Relaxed structures from a DFT study of a vacancy of Mo in free-standing monolayer MoSSe (Janus 2H)

They can include metastable forms and reference structures, such as a clean host or a free molecule. Learned potentials proposed many of the starting structures, and made any amorphous part.

A slab (Mo35S36Se36, charge -1, net moment 1 μB), relaxed in r2SCAN+rVV10:
107
Lattice="19.4219 0 0 -9.7109 16.8198 0 0 0 19" pbc="T T F"
Se 6.442 1.88 7.745
Se 9.711 1.879 7.714
Se 12.98 1.88 7.745
Se 8.083 4.678 7.719
Se 11.339 4.678 7.719
Se -3.222 7.446 7.743
Se 3.222 7.446 7.743
Se 6.471 7.475 7.72
Se 9.711 7.488 7.711
Se 12.951 7.475 7.72
Se -4.844 10.264 7.708
Se -1.611 10.251 7.714
Se 1.611 10.251 7.714
Se 4.844 10.264 7.708
Se 8.102 10.309 7.719
Se 11.32 10.309 7.719
Se -6.438 13.074 7.727
Se -3.219 13.071 7.703
Se 0 13.068 7.7
Se 3.219 13.071 7.702
Se 6.439 13.074 7.726
Se -4.836 15.894 7.749
Se -1.614 15.887 7.705
Se 1.613 15.887 7.705
Se 4.835 15.894 7.748
Se 4.825 4.661 7.77
Se 14.596 4.661 7.769
Se 0 7.422 7.777
Se 9.711 13.185 7.785
Se -7.987 15.865 7.762
Se 7.986 15.865 7.758
Se 3.13 1.858 7.861
Se 16.291 1.858 7.86
Se -1.58 4.588 7.867
Se 1.581 4.589 7.867
Se -0.001 0.951 9.388
Mo 8.094 2.81 9.41
Mo 11.328 2.81 9.409
Mo 6.476 5.614 9.422
Mo 9.711 5.617 9.402
Mo 12.946 5.614 9.422
Mo -4.85 8.409 9.41
Mo -1.619 8.41 9.433
Mo 1.619 8.41 9.433
Mo 4.85 8.409 9.41
Mo 8.095 8.426 9.401
Mo 11.327 8.426 9.402
Mo -6.452 11.196 9.406
Mo -3.222 11.203 9.398
Mo 0 11.204 9.399
Mo 3.222 11.204 9.397
Mo 6.453 11.196 9.405
Mo 9.711 11.251 9.417
Mo -4.807 13.996 9.412
Mo -1.604 14.008 9.394
Mo 1.604 14.008 9.393
Mo 4.807 13.996 9.411
Mo -3.197 16.813 9.422
Mo 0 16.816 9.397
Mo 3.197 16.813 9.422
Mo 4.851 2.804 9.472
Mo 14.571 2.804 9.471
Mo -3.238 5.624 9.479
Mo 0 5.61 9.531
Mo 3.238 5.624 9.479
Mo -7.99 14.036 9.455
Mo 7.99 14.037 9.455
Mo -6.391 16.789 9.508
Mo 6.391 16.79 9.506
Mo 1.66 2.868 9.681
Mo 17.761 2.867 9.682
S 9.711 1.868 10.923
S 12.916 1.868 10.95
S 8.103 4.681 10.931
S 11.319 4.681 10.931
S 6.483 7.492 10.93
S 9.711 7.489 10.921
S 12.939 7.492 10.93
S -4.839 10.273 10.927
S -1.613 10.288 10.934
S 1.614 10.288 10.934
S 4.839 10.273 10.927
S 8.094 10.295 10.927
S 11.328 10.295 10.927
S -6.402 13.035 10.944
S 6.402 13.035 10.942
S -3.198 13.061 10.93
S 0 13.072 10.92
S 3.198 13.061 10.929
S 9.711 13.151 10.931
S -1.588 15.869 10.931
S 1.588 15.869 10.931
S 6.506 1.868 10.951
S 4.882 4.69 10.974
S 14.539 4.69 10.973
S -3.251 7.511 10.964
S 0 7.523 10.985
S 3.251 7.512 10.964
S -7.957 15.813 10.974
S -4.754 15.843 10.969
S 4.755 15.843 10.968
S 7.96 15.814 10.97
S 3.313 1.837 11.067
S 16.107 1.837 11.067
S -1.663 4.78 11.098
S 1.662 4.78 11.099
S 0 2.066 11.3

A slab (Mo35S36Se36, charge -1, net moment 1 μB), relaxed in r2SCAN+rVV10:
107
Lattice="19.4219 0 0 -9.7109 16.8198 0 0 0 19" pbc="T T F"
Se 6.422 1.88 7.718
Se 9.711 1.878 7.684
Se 12.999 1.877 7.716
Se 4.814 4.652 7.742
Se 8.078 4.672 7.691
Se 11.342 4.672 7.688
Se 14.607 4.652 7.737
Se -3.222 7.454 7.716
Se 3.222 7.455 7.72
Se 6.467 7.469 7.692
Se 9.71 7.479 7.682
Se 12.954 7.469 7.689
Se -4.847 10.268 7.68
Se -1.612 10.26 7.688
Se 1.613 10.26 7.69
Se 4.847 10.268 7.683
Se 8.098 10.297 7.693
Se 11.322 10.297 7.692
Se -6.453 13.075 7.703
Se -3.225 13.074 7.675
Se 0.001 13.073 7.672
Se 3.227 13.075 7.678
Se 6.452 13.077 7.704
Se -4.853 15.891 7.722
Se -1.618 15.89 7.677
Se 1.621 15.889 7.678
Se 4.856 15.893 7.726
Se -1.561 4.621 7.827
Se 1.562 4.627 7.82
Se 0 7.44 7.758
Se 9.708 13.153 7.752
Se -8.02 15.869 7.752
Se 8.021 15.868 7.753
Se 3.081 1.857 7.868
Se 16.343 1.853 7.857
Mo 4.832 2.803 9.448
Mo 8.086 2.805 9.379
Mo 11.336 2.806 9.378
Mo 14.593 2.802 9.442
Mo -3.235 5.628 9.448
Mo 6.468 5.608 9.393
Mo 9.711 5.608 9.371
Mo 12.953 5.607 9.389
Mo -4.852 8.411 9.382
Mo -1.621 8.421 9.41
Mo 1.62 8.421 9.411
Mo 4.852 8.412 9.385
Mo 8.093 8.414 9.374
Mo 11.329 8.414 9.373
Mo -6.454 11.193 9.38
Mo -3.225 11.207 9.37
Mo 0 11.211 9.373
Mo 3.225 11.207 9.373
Mo 6.453 11.194 9.382
Mo 9.711 11.23 9.393
Mo -8.022 14.006 9.429
Mo -4.813 13.995 9.385
Mo -1.607 14.01 9.364
Mo 1.608 14.011 9.366
Mo 4.815 13.996 9.389
Mo 8.016 14.004 9.436
Mo -3.209 16.815 9.392
Mo 0.001 16.818 9.367
Mo 3.209 16.815 9.393
Se 0.014 0.933 9.479
Mo -0.001 5.63 9.516
Mo 3.234 5.629 9.453
Mo -6.412 16.751 9.496
Mo 6.419 16.762 9.491
Mo -1.585 2.928 9.649
Mo 1.583 2.954 9.653
S 6.491 1.867 10.922
S 9.712 1.868 10.891
S 12.933 1.869 10.919
S 4.875 4.684 10.948
S 8.1 4.674 10.9
S 11.324 4.675 10.898
S 14.547 4.684 10.942
S -3.255 7.517 10.935
S 3.255 7.52 10.938
S 6.481 7.484 10.903
S 9.712 7.478 10.892
S 12.941 7.483 10.9
S -4.841 10.274 10.9
S -1.616 10.299 10.91
S 1.615 10.299 10.911
S 4.84 10.274 10.904
S 8.091 10.279 10.902
S 11.332 10.279 10.901
S -6.412 13.034 10.918
S 6.409 13.031 10.925
S -3.201 13.063 10.901
S 0 13.08 10.892
S 3.201 13.065 10.904
S 9.714 13.113 10.919
S -4.756 15.836 10.941
S 4.763 15.842 10.943
S -1.592 15.874 10.898
S 1.593 15.874 10.9
S 3.254 1.834 11.019
S 16.162 1.845 11.024
S -0.002 7.546 10.967
S -7.945 15.8 10.985
S 7.964 15.804 10.969
S -1.673 4.805 11.087
S 1.668 4.818 11.098
S 0.001 2.147 11.328

A slab (Mo35S36Se36, charge -1, net moment 1 μB), relaxed in r2SCAN+rVV10:
107
Lattice="19.4219 0 0 -9.7109 16.8198 0 0 0 19" pbc="T T F"
Se -1.625 10.274 7.845
Se 1.61 10.266 7.84
Se 4.848 10.262 7.842
Se -0.015 13.08 7.84
Se 3.214 13.068 7.825
Se 6.452 13.058 7.845
Se 7.946 15.801 7.751
Se 1.601 15.887 7.841
Se 4.824 15.878 7.844
Se 16.253 1.848 7.916
Se 6.443 1.873 7.912
Se 9.704 1.876 7.869
Se 12.967 1.874 7.865
Se 1.613 4.623 7.945
Se 4.844 4.643 7.912
Se -1.601 4.659 7.909
Se 8.086 4.668 7.88
Se 11.332 4.672 7.866
Se 14.582 4.657 7.874
Se -3.236 7.469 7.858
Se 0.002 7.46 7.865
Se 3.234 7.456 7.866
Se 6.477 7.465 7.87
Se 9.713 7.477 7.866
Se 12.946 7.474 7.863
Se -4.86 10.282 7.858
Se 8.107 10.292 7.865
Se 11.325 10.299 7.875
Se -6.474 13.102 7.909
Se -3.249 13.09 7.865
Se 9.727 13.149 7.914
Se -4.901 15.905 7.944
Se -1.637 15.892 7.865
Se 3.183 1.837 8.022
Se 0.002 1.742 8.079
Se -8.199 15.946 8.077
Mo -4.853 8.411 9.547
Mo -1.618 8.416 9.544
Mo 1.616 8.415 9.547
Mo 4.85 8.41 9.548
Mo -3.231 11.21 9.545
Mo -0.004 11.211 9.53
Mo 3.225 11.207 9.526
Mo 6.455 11.192 9.54
Mo -1.615 14.011 9.547
Mo 1.607 14.008 9.526
Mo 4.817 13.994 9.519
Mo -0.002 16.815 9.547
Mo 3.209 16.814 9.539
Mo 4.854 2.802 9.64
Mo 8.095 2.803 9.575
Mo 11.336 2.802 9.553
Mo 14.587 2.792 9.568
Mo -3.242 5.62 9.566
Mo -0.001 5.635 9.593
Mo 3.245 5.625 9.59
Mo 6.476 5.608 9.575
Mo 9.715 5.608 9.559
Mo 12.954 5.602 9.555
Mo 8.095 8.416 9.553
Mo 11.329 8.416 9.555
Mo -6.464 11.202 9.567
Mo 9.712 11.236 9.568
Mo -4.831 14.001 9.594
Mo 8.028 14.026 9.555
Mo -8.035 14.05 9.649
Mo -3.217 16.817 9.589
Mo 6.45 16.756 9.555
Mo -1.56 2.836 9.652
Mo 1.603 2.832 9.734
Mo -6.457 16.791 9.736
S 6.425 13.056 11.049
S 8.062 15.868 10.987
S 16.209 1.818 11.091
S 6.502 1.864 11.122
S 9.724 1.862 11.078
S 12.953 1.859 11.074
S -1.634 4.738 11.122
S 4.866 4.698 11.123
S 8.104 4.678 11.091
S 11.335 4.671 11.077
S 14.568 4.665 11.085
S 1.629 4.766 11.147
S -3.238 7.493 11.074
S -0.003 7.514 11.087
S 3.237 7.506 11.086
S 6.475 7.49 11.078
S 9.713 7.481 11.077
S 12.951 7.476 11.072
S -4.841 10.268 11.075
S -1.612 10.281 11.064
S 1.613 10.287 11.058
S 4.837 10.278 11.063
S 8.087 10.287 11.075
S 11.325 10.283 11.085
S -6.425 13.036 11.122
S -3.204 13.059 11.087
S 0.004 13.073 11.058
S 3.213 13.068 11.053
S 9.68 13.128 11.09
S -4.768 15.848 11.146
S -1.592 15.87 11.085
S 1.608 15.869 11.062
S 4.808 15.855 11.05
S 3.252 1.878 11.219
S 0.003 2.04 11.249
S -7.943 15.804 11.248

A slab (Mo35S36Se36, charge -1, net moment 3 μB), relaxed in r2SCAN+rVV10:
107
Lattice="19.4219 0 0 -9.7109 16.8198 0 0 0 19" pbc="T T F"
Se 0.052 1.904 7.944
Se 3.223 1.875 7.92
Se 6.47 1.876 7.884
Se 9.727 1.871 7.876
Se 12.997 1.86 7.899
Se 14.597 4.633 7.898
Se -1.596 4.664 7.909
Se 1.632 4.705 7.89
Se 4.86 4.672 7.889
Se 8.103 4.669 7.88
Se 11.35 4.66 7.883
Se -3.237 7.473 7.868
Se -0.001 7.487 7.866
Se 3.241 7.484 7.869
Se 6.482 7.472 7.88
Se 9.718 7.469 7.881
Se 12.953 7.461 7.876
Se -4.87 10.285 7.863
Se -1.63 10.285 7.854
Se 1.611 10.283 7.858
Se 4.85 10.271 7.87
Se 8.095 10.276 7.891
Se 11.32 10.281 7.885
Se -6.508 13.111 7.884
Se -3.256 13.093 7.86
Se -0.012 13.087 7.855
Se 3.226 13.076 7.868
Se 6.453 13.055 7.895
Se 9.696 13.096 7.926
Se -4.894 15.899 7.882
Se -1.63 15.894 7.863
Se 1.62 15.886 7.87
Se 4.871 15.868 7.913
Se 16.291 1.805 7.993
Se 8.089 15.829 7.958
Se -8.209 15.955 7.992
Mo -3.245 11.219 9.547
Mo -0.012 11.219 9.545
Mo -1.628 14.019 9.547
Mo 3.242 0.007 9.615
Mo 6.472 0 9.563
Mo 4.864 2.809 9.587
Mo 8.104 2.8 9.567
Mo 11.351 2.793 9.572
Mo 14.608 2.779 9.61
Mo 1.642 2.879 9.614
Mo -3.233 5.622 9.576
Mo 0.012 5.65 9.578
Mo 3.252 5.641 9.577
Mo 6.484 5.606 9.572
Mo 9.725 5.598 9.569
Mo 12.968 5.593 9.572
Mo -4.854 8.415 9.557
Mo -1.621 8.426 9.552
Mo 1.616 8.426 9.555
Mo 4.853 8.411 9.564
Mo 8.098 8.402 9.573
Mo 11.338 8.402 9.568
Mo -6.476 11.216 9.564
Mo 3.221 11.206 9.556
Mo 6.451 11.182 9.579
Mo 9.709 11.204 9.59
Mo -4.863 14.021 9.563
Mo 1.602 14.009 9.554
Mo 4.821 13.983 9.582
Mo 8.036 13.96 9.624
Mo 11.324 14.012 9.619
Mo -0.004 16.815 9.557
Mo 3.223 16.807 9.579
Mo -1.528 2.853 9.669
Mo 6.474 16.714 9.673
S 16.249 1.832 11.146
S 3.241 1.881 11.123
S 6.489 1.864 11.094
S 9.722 1.86 11.086
S 12.962 1.855 11.108
S 0.037 1.974 11.128
S 4.867 4.686 11.1
S 8.106 4.667 11.091
S 11.345 4.663 11.092
S 14.586 4.667 11.107
S -1.609 4.753 11.119
S 1.64 4.751 11.12
S -3.236 7.5 11.084
S -0.002 7.519 11.089
S 3.235 7.504 11.092
S 6.475 7.474 11.09
S 9.722 7.467 11.091
S 12.961 7.47 11.086
S -4.853 10.284 11.078
S -1.627 10.293 11.071
S 1.6 10.288 11.077
S 4.829 10.265 11.093
S 8.087 10.262 11.102
S 11.341 10.269 11.095
S 6.413 13.02 11.124
S -6.459 13.077 11.1
S -3.239 13.082 11.074
S -0.018 13.08 11.072
S 3.196 13.059 11.092
S 9.703 13.073 11.128
S 4.786 15.836 11.124
S 8.004 15.794 11.144
S -8.134 15.911 11.059
S -4.842 15.876 11.1
S -1.622 15.88 11.078
S 1.596 15.871 11.086

A slab (Mo35S36Se36, charge -1, net moment 5 μB), relaxed in r2SCAN+rVV10:
107
Lattice="19.4219 0 0 -9.7109 16.8198 0 0 0 19" pbc="T T F"
Se 3.207 1.853 7.94
Se 6.461 1.869 7.896
Se 9.711 1.872 7.885
Se 12.961 1.869 7.9
Se 16.211 1.852 7.946
Se -1.611 4.665 7.894
Se 1.608 4.665 7.892
Se 4.849 4.66 7.895
Se 8.09 4.67 7.889
Se 11.332 4.67 7.891
Se 14.572 4.66 7.9
Se -3.239 7.47 7.877
Se -0.001 7.474 7.874
Se 3.238 7.471 7.874
Se 6.477 7.473 7.884
Se 9.711 7.478 7.89
Se 12.944 7.473 7.886
Se -4.86 10.278 7.876
Se -1.62 10.277 7.863
Se 1.619 10.277 7.863
Se 4.859 10.279 7.875
Se 8.099 10.29 7.898
Se 11.322 10.29 7.898
Se -6.473 13.091 7.891
Se -3.237 13.081 7.873
Se 0 13.083 7.863
Se 3.237 13.082 7.874
Se 6.474 13.092 7.894
Se 9.709 13.115 7.942
Se -4.863 15.879 7.889
Se -1.62 15.888 7.875
Se 1.621 15.888 7.877
Se 4.863 15.88 7.895
Se -0.002 1.81 7.995
Se -8.138 15.911 7.988
Se 8.139 15.914 7.994
Mo 4.852 2.801 9.598
Mo 8.091 2.8 9.578
Mo 11.329 2.801 9.58
Mo 14.568 2.802 9.603
Mo -1.62 2.851 9.632
Mo 1.618 2.851 9.63
Mo -3.236 5.618 9.581
Mo -0.001 5.624 9.581
Mo 3.234 5.618 9.577
Mo 6.471 5.606 9.577
Mo 9.71 5.606 9.578
Mo 12.949 5.607 9.581
Mo -4.853 8.411 9.568
Mo -1.619 8.416 9.56
Mo 1.617 8.416 9.559
Mo 4.851 8.411 9.566
Mo 8.09 8.411 9.578
Mo 11.33 8.412 9.579
Mo -6.463 11.209 9.579
Mo -3.231 11.209 9.559
Mo 0 11.212 9.551
Mo 3.23 11.209 9.559
Mo 6.461 11.207 9.58
Mo 9.71 11.218 9.6
Mo -8.049 13.991 9.627
Mo -4.839 14.007 9.578
Mo -1.612 14.012 9.559
Mo 1.612 14.012 9.56
Mo 4.838 14.007 9.581
Mo 8.05 13.992 9.631
Mo -6.43 16.795 9.627
Mo -3.228 16.811 9.578
Mo 0 16.816 9.568
Mo 3.227 16.812 9.582
Mo 6.429 16.795 9.633
S 0.001 1.866 11.067
S 3.229 1.863 11.132
S 6.48 1.861 11.106
S 9.709 1.862 11.096
S 12.939 1.862 11.109
S 16.192 1.864 11.137
S -1.618 4.722 11.127
S 1.617 4.722 11.125
S 4.852 4.681 11.105
S 8.091 4.671 11.099
S 11.328 4.672 11.101
S 14.568 4.682 11.11
S -3.234 7.491 11.092
S 0 7.5 11.09
S 3.233 7.489 11.09
S 6.467 7.478 11.095
S 9.71 7.476 11.1
S 12.952 7.479 11.097
S -4.84 10.274 11.092
S -1.613 10.282 11.08
S 1.612 10.281 11.08
S 4.839 10.273 11.091
S 8.082 10.275 11.107
S 11.338 10.277 11.107
S -6.429 13.058 11.125
S -3.216 13.069 11.089
S 0 13.074 11.08
S 3.214 13.068 11.09
S 6.429 13.057 11.126
S 9.712 13.093 11.134
S -8.095 15.887 11.059
S -4.812 15.858 11.124
S -1.607 15.873 11.091
S 1.606 15.873 11.092
S 4.811 15.858 11.129
S 8.091 15.885 11.069

A slab (Mo35S36Se36, charge -1, net moment 1 μB), relaxed in HSE06:
107
Lattice="19.289 0 0 -9.6445 16.7047 0 0 0 19" pbc="T T F"
Se 9.644 1.866 7.716
Se 12.894 1.867 7.75
Se 8.027 4.645 7.722
Se 11.261 4.645 7.722
Se -3.201 7.395 7.744
Se 3.201 7.395 7.744
Se 6.427 7.421 7.722
Se 9.644 7.433 7.713
Se 12.861 7.421 7.722
Se -4.812 10.193 7.708
Se -1.601 10.182 7.711
Se 1.601 10.182 7.711
Se 4.812 10.193 7.707
Se 8.047 10.235 7.721
Se 11.242 10.235 7.721
Se -6.394 12.983 7.728
Se -3.198 12.982 7.701
Se 0 12.98 7.697
Se 3.198 12.982 7.701
Se 6.395 12.983 7.727
Se -1.603 15.779 7.705
Se 1.603 15.779 7.705
Se 6.395 1.867 7.75
Se 4.791 4.626 7.775
Se 14.497 4.627 7.775
Se 0 7.375 7.776
Se 9.645 13.09 7.789
Se -7.932 15.754 7.774
Se -4.802 15.784 7.752
Se 4.802 15.784 7.751
Se 7.932 15.755 7.773
Se 3.104 1.845 7.876
Se 16.184 1.846 7.875
Se -1.57 4.563 7.871
Se 1.57 4.563 7.871
Se -0.001 0.942 9.426
Mo 8.038 2.79 9.404
Mo 11.25 2.79 9.404
Mo 6.432 5.574 9.417
Mo 9.644 5.576 9.396
Mo 12.857 5.574 9.417
Mo -4.818 8.352 9.403
Mo -1.609 8.356 9.423
Mo 1.608 8.356 9.423
Mo 4.818 8.352 9.403
Mo 8.04 8.366 9.395
Mo 11.249 8.366 9.395
Mo -6.407 11.117 9.398
Mo -3.199 11.127 9.388
Mo 0 11.129 9.387
Mo 3.199 11.127 9.387
Mo 6.407 11.117 9.398
Mo 9.644 11.169 9.412
Mo -4.772 13.896 9.405
Mo -1.593 13.911 9.384
Mo 1.593 13.912 9.383
Mo 4.772 13.897 9.404
Mo -3.175 16.696 9.416
Mo 0 16.701 9.39
Mo 3.175 16.696 9.416
Mo 4.818 2.785 9.472
Mo 14.471 2.785 9.471
Mo -3.217 5.59 9.475
Mo 0 5.583 9.526
Mo 3.217 5.589 9.475
Mo -7.933 13.928 9.453
Mo 7.933 13.928 9.452
Mo -6.343 16.665 9.507
Mo 6.343 16.666 9.505
Mo -1.644 2.864 9.688
Mo 1.643 2.864 9.688
S 6.463 1.853 10.939
S 9.644 1.853 10.91
S 12.826 1.853 10.939
S 8.048 4.647 10.919
S 11.241 4.647 10.919
S 6.438 7.44 10.916
S 9.644 7.435 10.908
S 12.85 7.44 10.916
S -3.229 7.466 10.949
S 3.229 7.466 10.949
S -4.804 10.203 10.912
S -1.602 10.221 10.917
S 1.602 10.221 10.917
S 4.804 10.203 10.912
S 8.037 10.221 10.914
S 11.252 10.221 10.914
S -6.352 12.94 10.933
S 6.353 12.941 10.932
S -3.173 12.97 10.914
S 0 12.982 10.903
S 3.174 12.97 10.913
S 9.644 13.052 10.922
S -1.576 15.758 10.916
S 1.576 15.758 10.915
S 4.849 4.659 10.963
S 14.439 4.659 10.963
S 0 7.483 10.971
S -7.891 15.694 10.967
S -4.714 15.727 10.958
S 4.715 15.728 10.957
S 7.893 15.695 10.965
S 3.294 1.816 11.058
S 15.994 1.816 11.058
S -1.651 4.767 11.091
S 1.651 4.767 11.091
S -0.001 2.073 11.303

A slab (Mo35S36Se36, charge -1, net moment 1 μB), relaxed in HSE06:
107
Lattice="19.289 0 0 -9.6445 16.7047 0 0 0 19" pbc="T T F"
Se 6.379 1.869 7.732
Se 9.644 1.868 7.696
Se 12.909 1.867 7.73
Se 8.022 4.641 7.703
Se 11.264 4.641 7.701
Se -3.202 7.404 7.725
Se 3.202 7.404 7.729
Se 6.423 7.416 7.703
Se 9.643 7.427 7.692
Se 12.864 7.417 7.7
Se -4.815 10.197 7.686
Se -1.601 10.19 7.692
Se 1.603 10.19 7.694
Se 4.814 10.197 7.689
Se 8.042 10.225 7.7
Se 11.245 10.225 7.699
Se -6.407 12.985 7.709
Se -3.201 12.984 7.679
Se 0.002 12.985 7.676
Se 3.203 12.985 7.682
Se 6.406 12.987 7.709
Se -4.81 15.78 7.729
Se -1.605 15.783 7.685
Se 1.608 15.783 7.685
Se 4.815 15.782 7.733
Se -1.555 4.594 7.843
Se 1.554 4.598 7.839
Se 4.781 4.619 7.759
Se 14.506 4.62 7.753
Se 0 7.393 7.764
Se 9.642 13.063 7.757
Se -7.951 15.759 7.761
Se 7.955 15.76 7.762
Se 3.065 1.842 7.891
Se 16.226 1.84 7.88
Mo 9.646 -0.001 9.368
Mo 8.033 2.786 9.384
Mo 11.257 2.787 9.383
Mo 6.425 5.57 9.398
Mo 9.644 5.571 9.375
Mo 12.863 5.57 9.395
Mo -4.82 8.356 9.382
Mo -1.611 8.368 9.408
Mo 1.61 8.368 9.409
Mo 4.82 8.356 9.385
Mo 8.038 8.357 9.375
Mo 11.251 8.357 9.373
Mo -6.409 11.117 9.378
Mo -3.202 11.131 9.367
Mo 0 11.136 9.369
Mo 3.202 11.131 9.37
Mo 6.408 11.117 9.38
Mo 9.644 11.153 9.391
Mo -7.964 13.904 9.428
Mo -4.775 13.897 9.384
Mo -1.594 13.914 9.361
Mo 1.596 13.915 9.363
Mo 4.778 13.898 9.387
Mo 7.959 13.902 9.433
Mo -3.182 16.699 9.394
Mo 3.183 16.699 9.395
Se 0.015 0.945 9.495
Mo 4.804 2.783 9.459
Mo 14.488 2.783 9.453
Mo -3.216 5.596 9.455
Mo -0.002 5.604 9.519
Mo 3.214 5.597 9.459
Mo -6.354 16.624 9.499
Mo 6.36 16.637 9.496
Mo -1.59 2.922 9.67
Mo 1.587 2.944 9.675
S 6.452 1.851 10.921
S 9.646 1.854 10.888
S 12.839 1.854 10.918
S 8.045 4.643 10.898
S 11.244 4.644 10.896
S 4.843 4.656 10.947
S 14.445 4.656 10.943
S 6.437 7.436 10.898
S 9.645 7.428 10.887
S 12.852 7.435 10.895
S -3.234 7.475 10.93
S 3.233 7.477 10.932
S -4.807 10.206 10.892
S -1.604 10.232 10.899
S 1.603 10.233 10.901
S 4.807 10.207 10.895
S 8.034 10.21 10.894
S 11.255 10.21 10.892
S -6.364 12.943 10.91
S 6.362 12.942 10.917
S -3.176 12.972 10.892
S 0 12.99 10.882
S 3.177 12.974 10.895
S 9.647 13.021 10.91
S -4.711 15.719 10.939
S 4.718 15.725 10.939
S -1.578 15.762 10.891
S 1.579 15.763 10.893
S 3.244 1.807 11.023
S 16.038 1.817 11.028
S -0.002 7.507 10.96
S -7.877 15.686 10.978
S 7.896 15.693 10.962
S -1.661 4.796 11.09
S 1.656 4.808 11.099
S -0.001 2.146 11.324

A slab (Mo35S36Se36, charge -1, net moment 3 μB), relaxed in HSE06:
107
Lattice="19.289 0 0 -9.6445 16.7047 0 0 0 19" pbc="T T F"
Se 12.912 1.846 7.91
Se 3.202 1.867 7.915
Se 6.43 1.863 7.883
Se 9.665 1.858 7.881
Se -1.584 4.634 7.918
Se 4.828 4.642 7.89
Se 8.05 4.637 7.882
Se 11.275 4.627 7.889
Se 14.5 4.598 7.909
Se 1.621 4.674 7.894
Se -3.213 7.42 7.875
Se 0.001 7.436 7.871
Se 3.22 7.433 7.872
Se 6.439 7.42 7.882
Se 9.654 7.416 7.883
Se 12.867 7.406 7.881
Se -4.834 10.211 7.864
Se -1.616 10.214 7.857
Se 1.602 10.212 7.862
Se 4.817 10.2 7.874
Se 8.039 10.204 7.893
Se 11.245 10.206 7.885
Se -6.458 13.016 7.877
Se -3.23 13.001 7.859
Se -0.009 12.997 7.858
Se 3.205 12.986 7.874
Se 6.408 12.966 7.9
Se 9.627 13.001 7.922
Se -4.854 15.789 7.874
Se -1.614 15.784 7.864
Se 1.612 15.777 7.877
Se 4.838 15.758 7.923
Se 16.183 1.791 8.01
Se 0.047 1.892 7.955
Se 8.032 15.724 7.971
Se -8.148 15.844 7.988
Mo -1.608 8.369 9.549
Mo -3.221 11.142 9.54
Mo -0.011 11.142 9.54
Mo -4.829 13.925 9.55
Mo -1.616 13.923 9.54
Mo 3.229 0.009 9.596
Mo 6.429 -0.001 9.553
Mo 4.833 2.79 9.577
Mo 8.051 2.78 9.562
Mo 11.275 2.773 9.572
Mo 14.509 2.76 9.616
Mo 1.638 2.861 9.607
Mo -3.209 5.585 9.577
Mo 0.013 5.614 9.576
Mo 3.232 5.603 9.571
Mo 6.442 5.567 9.565
Mo 9.66 5.56 9.565
Mo 12.881 5.554 9.572
Mo 8.045 8.343 9.566
Mo 11.262 8.343 9.562
Mo -4.82 8.358 9.553
Mo 1.606 8.368 9.551
Mo 4.821 8.353 9.559
Mo -6.43 11.138 9.554
Mo 3.2 11.129 9.553
Mo 6.408 11.104 9.574
Mo 9.645 11.125 9.58
Mo 1.592 13.912 9.552
Mo 4.787 13.886 9.582
Mo 7.984 13.857 9.617
Mo 11.25 13.908 9.6
Mo -0.003 16.7 9.554
Mo 3.202 16.69 9.581
Mo -1.514 2.844 9.675
Mo 6.422 16.593 9.68
S -8.086 15.807 11.022
S 6.445 1.85 11.078
S 9.655 1.846 11.076
S 12.872 1.841 11.103
S 16.141 1.819 11.143
S 3.224 1.866 11.104
S 0.034 1.973 11.124
S 8.051 4.634 11.078
S 11.267 4.632 11.083
S 14.487 4.637 11.101
S -1.595 4.731 11.116
S 1.632 4.719 11.108
S 4.836 4.652 11.085
S 6.433 7.422 11.077
S 9.657 7.415 11.079
S 12.873 7.42 11.075
S -3.213 7.452 11.075
S 0.001 7.47 11.08
S 3.215 7.452 11.079
S -4.819 10.215 11.064
S -1.616 10.224 11.06
S 1.589 10.217 11.066
S 4.797 10.193 11.081
S 8.034 10.19 11.088
S 11.266 10.199 11.08
S 6.371 12.928 11.114
S -6.413 12.989 11.083
S -3.218 12.994 11.057
S -0.019 12.99 11.061
S 3.173 12.967 11.083
S 9.642 12.981 11.109
S 4.746 15.72 11.122
S 7.942 15.685 11.138
S -4.81 15.765 11.081
S -1.612 15.771 11.064
S 1.583 15.761 11.077
